Relaxed structures: Imma MgB7(001) on P63/mmc WSe2(0001)

1 cell of MgB7(001) on 6 of WSe2(0001), with [100] along [1-100]; the film is strained by −4.0% and −5.0% in the plane and +1.6% along its normal. The learned potential PET-MAD placed the film on the substrate, for up to three pairs of terminations. DFT then relaxed up to 6 Å on each side of the interface, with the rest of the substrate held and the rest of the film rigid, and the same atoms of each slab alone.

The interface (112 B, 16 Mg, 48 Se and 24 W atoms), relaxed in r2SCAN+rVV10:
200
Lattice="0 5.7146 0 -9.8979 0 0 0 0 56" pbc="T T F"
Se -8.242 0.946 6.989
Se -4.942 0.946 6.989
Se -1.643 0.946 6.989
Se -9.892 3.803 6.989
Se -6.592 3.803 6.989
Se -3.293 3.803 6.989
W -9.894 1.898 8.652
W -6.595 1.898 8.652
W -3.296 1.898 8.652
W -8.245 4.755 8.652
W -4.945 4.755 8.652
W -1.646 4.755 8.652
Se -8.245 0.945 10.313
Se -4.945 0.945 10.313
Se -1.646 0.945 10.313
Se -9.894 3.803 10.313
Se -6.595 3.803 10.313
Se -3.296 3.803 10.313
Se -6.599 1.905 13.629
Se -3.299 1.905 13.629
Se 0 1.905 13.629
Se -8.248 4.762 13.629
Se -4.949 4.762 13.629
Se -1.65 4.762 13.629
W -8.248 0.952 15.295
W -4.949 0.952 15.295
W -1.65 0.952 15.295
W -6.599 3.81 15.295
W -3.299 3.81 15.295
W 0 3.81 15.295
Se -6.599 1.905 16.961
Se -3.299 1.905 16.961
Se 0 1.905 16.961
Se -8.248 4.762 16.961
Se -4.949 4.762 16.961
Se -1.65 4.762 16.961
Se -8.248 0.952 20.171
Se -4.949 0.952 20.171
Se -1.65 0.952 20.171
Se -6.599 3.81 20.171
Se -3.299 3.81 20.171
Se 0 3.81 20.171
W -6.599 1.905 21.837
W -3.299 1.905 21.837
W 0 1.905 21.837
W -8.248 4.762 21.837
W -4.949 4.762 21.837
W -1.65 4.762 21.837
Se -8.248 0.952 23.503
Se -4.949 0.952 23.503
Se -1.65 0.952 23.503
Se -6.599 3.81 23.503
Se -3.299 3.81 23.503
Se 0 3.81 23.503
Se -8.239 2.819 26.696
Se -4.951 2.819 26.696
Se -1.646 2.828 26.689
Se -9.891 5.678 26.714
Se -6.595 5.67 26.7
Se -3.298 5.678 26.714
W -9.896 1.889 28.357
W -6.595 1.857 28.364
W -3.294 1.889 28.357
W -8.23 4.71 28.366
W -4.959 4.711 28.367
W -1.646 4.711 28.367
Se -8.236 2.808 30.038
Se -4.954 2.808 30.038
Se -1.646 2.816 30.048
Se -9.874 5.695 30.018
Se -6.595 5.669 30.044
Se -3.315 5.695 30.02
Mg -1.641 5.221 32.145
B -9.868 3.797 33.17
B -3.31 3.798 33.169
B -8.442 2.965 33.326
B -4.736 2.966 33.327
B -8.433 4.628 33.317
B -4.745 4.628 33.317
Mg -6.59 0.872 33.382
B -2.44 0.962 33.727
B -0.84 0.962 33.727
B -9.889 2.339 34.085
B -3.29 2.34 34.085
B -9.882 5.271 34.083
B -3.296 5.271 34.083
B -7.41 3.798 34.429
B -5.768 3.798 34.429
B -2.443 3.8 34.698
B -0.837 3.799 34.698
B -8.307 2.338 34.922
B -4.871 2.338 34.923
B -8.303 5.264 34.922
B -4.876 5.265 34.922
B -7.614 0.945 35.517
B -5.564 0.944 35.517
Mg -1.64 0.962 35.845
B -9.759 2.901 35.842
B -3.419 2.9 35.84
B -9.763 4.708 35.842
B -3.416 4.707 35.842
B -8.291 3.803 35.989
B -4.887 3.806 35.989
Mg -6.587 2.395 36.56
Mg -6.592 5.216 36.57
B -8.244 0.946 37.211
B -4.935 0.946 37.211
B -9.736 0.037 37.327
B -3.446 0.035 37.328
B -9.732 1.857 37.33
B -3.443 1.855 37.327
Mg -1.64 3.808 37.53
B -7.619 3.799 37.682
B -5.558 3.809 37.681
B -8.277 2.375 38.273
B -4.889 2.377 38.27
B -8.288 5.231 38.269
B -4.9 5.232 38.275
B -2.464 0.945 38.481
B -0.817 0.948 38.484
B -7.414 0.944 38.809
B -5.767 0.949 38.808
B -9.839 2.377 39.025
B -3.327 2.373 39.019
B -9.851 5.232 39.019
B -3.34 5.23 39.023
B -2.664 3.797 39.61
B -0.615 3.809 39.611
Mg -6.585 3.794 39.731
B -8.383 0.033 39.97
B -4.796 0.042 39.972
B -8.383 1.851 39.973
B -4.798 1.86 39.968
B -9.869 0.945 40.092
B -3.309 0.951 40.096
Mg -1.641 2.376 40.706
Mg -1.64 5.233 40.701
B -9.868 3.8 41.311
B -3.309 3.809 41.308
B -8.38 2.889 41.434
B -4.797 2.901 41.432
B -8.381 4.707 41.429
B -4.797 4.72 41.435
Mg -6.591 0.937 41.669
B -2.67 0.941 41.794
B -0.61 0.952 41.793
B -9.849 2.375 42.386
B -3.339 2.373 42.381
B -9.838 5.234 42.381
B -3.328 5.232 42.385
B -7.413 3.802 42.593
B -5.766 3.805 42.596
B -2.465 3.801 42.92
B -0.818 3.807 42.92
B -8.289 2.373 43.135
B -4.902 2.375 43.13
B -8.276 5.23 43.131
B -4.89 5.234 43.136
B -7.613 0.94 43.722
B -5.564 0.952 43.722
Mg -1.636 0.937 43.843
B -9.749 2.888 44.086
B -3.434 2.888 44.085
B -9.745 4.718 44.082
B -3.431 4.718 44.084
B -8.255 3.804 44.201
B -4.923 3.805 44.2
Mg -6.594 2.37 44.803
Mg -6.586 5.244 44.819
B -8.294 0.946 45.394
B -4.883 0.949 45.395
B -9.768 0.04 45.574
B -3.41 0.041 45.573
B -9.766 1.852 45.574
B -3.41 1.853 45.572
Mg -1.639 3.821 45.564
B -7.589 3.802 45.895
B -5.588 3.8 45.895
B -8.294 2.403 46.468
B -4.883 2.402 46.469
B -8.3 5.196 46.473
B -4.878 5.196 46.471
B -2.454 0.943 46.755
B -0.826 0.943 46.754
B -7.404 0.938 46.929
B -5.772 0.938 46.929
B -9.845 2.425 47.338
B -3.331 2.425 47.34
B -9.866 5.188 47.338
B -3.313 5.186 47.334
B -2.443 3.82 47.718
B -0.838 3.821 47.719
B -8.385 0.1 48.071
B -4.792 0.099 48.07
B -8.365 1.791 48.088
B -4.809 1.787 48.084
Mg -6.593 3.766 48.068
B -9.811 0.937 48.281
B -3.365 0.934 48.281
Mg -1.639 2.155 49.077

The strained slab of Imma MgB7(001) alone (112 B and 16 Mg atoms), relaxed in r2SCAN+rVV10:
128
Lattice="0 5.7146 0 -9.8979 0 0 0 0 30.24" pbc="T T F"
Mg -1.64 5.155 6.623
B -9.855 3.767 7.563
B -3.321 3.767 7.562
B -8.43 2.936 7.746
B -4.747 2.936 7.747
B -8.421 4.601 7.738
B -4.756 4.601 7.737
Mg -6.59 0.91 7.814
B -2.444 0.942 8.139
B -0.835 0.942 8.138
B -9.885 2.317 8.503
B -3.292 2.317 8.503
B -9.873 5.25 8.49
B -3.304 5.25 8.489
B -7.41 3.776 8.855
B -5.767 3.777 8.855
B -2.444 3.781 9.099
B -0.835 3.781 9.099
B -8.308 2.319 9.346
B -4.869 2.319 9.347
B -8.299 5.247 9.34
B -4.878 5.247 9.339
B -7.614 0.926 9.942
B -5.563 0.925 9.942
Mg -1.639 0.955 10.258
B -9.763 2.885 10.256
B -3.414 2.885 10.255
B -9.765 4.691 10.251
B -3.413 4.691 10.252
B -8.293 3.787 10.411
B -4.884 3.789 10.411
Mg -6.586 2.378 10.982
Mg -6.591 5.198 10.993
B -8.244 0.928 11.632
B -4.934 0.929 11.632
B -9.736 0.022 11.744
B -3.445 0.019 11.746
B -9.733 1.841 11.749
B -3.442 1.839 11.747
Mg -1.639 3.796 11.952
B -7.618 3.781 12.101
B -5.558 3.792 12.101
B -8.277 2.358 12.693
B -4.889 2.36 12.689
B -8.288 5.214 12.689
B -4.9 5.215 12.694
B -2.463 0.928 12.901
B -0.816 0.931 12.904
B -7.413 0.927 13.228
B -5.766 0.932 13.228
B -9.838 2.36 13.444
B -3.326 2.356 13.439
B -9.85 5.215 13.438
B -3.339 5.213 13.443
B -2.664 3.78 14.03
B -0.614 3.792 14.03
Mg -6.584 3.777 14.151
B -8.382 0.016 14.389
B -4.796 0.025 14.392
B -8.383 1.833 14.392
B -4.797 1.843 14.388
B -9.868 0.928 14.512
B -3.309 0.934 14.515
Mg -1.64 2.358 15.125
Mg -1.639 5.216 15.121
B -9.868 3.783 15.731
B -3.308 3.792 15.728
B -8.38 4.69 15.848
B -8.38 2.872 15.854
B -4.796 2.884 15.851
B -4.797 4.703 15.854
Mg -6.59 0.92 16.089
B -2.669 0.924 16.213
B -0.609 0.935 16.213
B -9.849 2.358 16.806
B -3.339 2.357 16.8
B -9.838 5.217 16.801
B -3.328 5.215 16.804
B -7.412 3.785 17.013
B -5.765 3.788 17.016
B -2.464 3.784 17.34
B -0.818 3.79 17.339
B -8.288 2.356 17.555
B -4.901 2.358 17.55
B -8.275 5.213 17.551
B -4.889 5.217 17.556
B -7.613 0.923 18.141
B -5.563 0.935 18.142
Mg -1.635 0.92 18.263
B -9.748 2.871 18.506
B -3.433 2.871 18.504
B -9.744 4.702 18.502
B -3.43 4.701 18.503
B -8.254 3.787 18.621
B -4.922 3.788 18.62
Mg -6.593 2.353 19.223
Mg -6.585 5.227 19.239
B -8.293 0.929 19.814
B -4.882 0.932 19.815
B -9.767 0.023 19.994
B -3.41 0.024 19.993
B -9.765 1.835 19.993
B -3.41 1.836 19.992
Mg -1.638 3.804 19.984
B -7.588 3.785 20.314
B -5.588 3.783 20.315
B -8.293 2.386 20.888
B -4.883 2.385 20.889
B -8.299 5.178 20.893
B -4.877 5.179 20.89
B -2.454 0.926 21.174
B -0.825 0.926 21.174
B -7.404 0.921 21.349
B -5.771 0.921 21.348
B -9.845 2.408 21.757
B -3.33 2.408 21.76
B -9.865 5.171 21.758
B -3.312 5.169 21.754
B -2.442 3.803 22.138
B -0.837 3.804 22.138
B -8.384 0.083 22.491
B -4.791 0.082 22.489
B -8.364 1.774 22.507
B -4.809 1.77 22.504
Mg -6.592 3.749 22.487
B -9.811 0.92 22.701
B -3.365 0.917 22.7
Mg -1.638 2.138 23.496
